Relaxed surfaces of AgSiCuZnTe4 (I-4)

Miller indices refer to the conventional cell with roughly a = 6.1 Å, c = 12.0 Å. A slab's termination, or an adsorbate's site, needn't be the most stable one. Unless it was free, the lattice is the bulk crystal's, which may come from another functional.

A (110) slab (6 Ag, 6 Cu, 6 Si, 24 Te and 6 Zn atoms), relaxed in r2SCAN:
48
Lattice="8.7477 0 0 0 11.7769 0 0 0 27.5215" pbc="T T F"
Te 0.074 4.697 7.141
Te 4.47 10.55 7.086
Cu 2.934 8.931 8.004
Zn 1.515 3.02 8.199
Te 6.961 7.693 9.024
Te 6.265 1.689 9.165
Si 8.742 5.957 9.328
Si 4.462 11.68 9.26
Te 2.27 7.148 9.504
Te 2.226 1.174 9.675
Ag 8.356 0.171 9.878
Ag 4.956 6.306 10.098
Te 8.741 4.391 11.376
Cu 6.451 8.55 11.391
Te 4.488 10.245 11.392
Zn 6.585 2.807 11.546
Cu 2.1 2.927 11.562
Zn 2.279 8.789 11.557
Te 4.328 4.25 11.748
Te 8.663 10.03 11.767
Te 2.031 1.471 13.708
Te 6.356 7.32 13.686
Si 0.035 11.652 13.73
Te 6.766 1.431 13.835
Si 4.339 5.764 13.791
Ag 8.743 5.858 13.772
Te 2.343 7.36 13.814
Ag 4.379 11.747 13.75
Te 4.458 4.141 15.755
Te 0.046 10.139 15.774
Zn 2.095 2.901 15.964
Zn 6.536 8.695 15.975
Cu 2.274 8.815 15.959
Cu 6.671 2.661 16.13
Te 8.634 4.357 16.129
Te 4.381 10.28 16.146
Ag 8.165 0.417 17.423
Ag 4.765 6.059 17.644
Te 2.148 7.063 17.847
Te 2.104 1.26 18.017
Si 4.379 0.069 18.194
Si 8.66 5.792 18.262
Te 6.857 7.577 18.356
Te 6.161 1.805 18.497
Zn 2.859 8.909 19.323
Cu 1.44 3.043 19.518
Te 8.651 4.662 20.436
Te 4.3 10.586 20.38
